Relaxed crystal structures

Ni5SiO8 (F-43m), relaxed in r2SCAN+U:
{"group": "F-43m", "cell": {"a": 8.124}, "sites": [["Ni", "4a", 0, 0, 0], ["Ni", "16e", 0.6257, 0.6257, 0.6257], ["Si", "4c", 0.25, 0.25, 0.25], ["O", "16e", 0.3684, 0.3684, 0.3684], ["O", "16e", 0.8693, 0.8693, 0.8693]]}

Ni5SiO8 (C2/m), relaxed in r2SCAN+U:
{"group": "C2/m", "cell": {"a": 9.887, "b": 5.708, "c": 5.816, "beta": 124.48}, "sites": [["Ni", "2a", 0, 0, 0], ["Ni", "4f", 0.25, 0.25, 0.5], ["Ni", "4i", 0.3749, 0, 0.1322], ["Si", "2c", 0, 0, 0.5], ["O", "4i", 0.2167, 0, 0.7245], ["O", "4i", 0.2438, 0, 0.2818], ["O", "8j", 0.0162, 0.2225, 0.2928]]}

Ni4SiO7 (P63), relaxed in r2SCAN+U:
{"group": "P6_3", "cell": {"a": 7.64, "c": 4.694}, "sites": [["Ni", "2a", 0, 0, 0], ["Ni", "6c", 0.4106, 0.1201, 0.001], ["Si", "2b", "1/3", "2/3", 0.9309], ["O", "2b", "1/3", "2/3", 0.2752], ["O", "6c", 0.0537, 0.2114, 0.2501], ["O", "6c", 0.4967, 0.3753, 0.2807]]}

Ni3SiO6 (R3), relaxed in r2SCAN+U:
{"group": "R3", "cell": {"a": 4.78, "c": 13.52}, "sites": [["Ni", "3a", 0, 0, 0.158], ["Ni", "3a", 0, 0, 0.3543], ["Ni", "3a", 0, 0, 0.6426], ["Si", "3a", 0, 0, 0.8404], ["O", "9b", 0.3332, 0.0361, 0.2411], ["O", "9b", 0.6962, 0.9844, 0.7576]]}
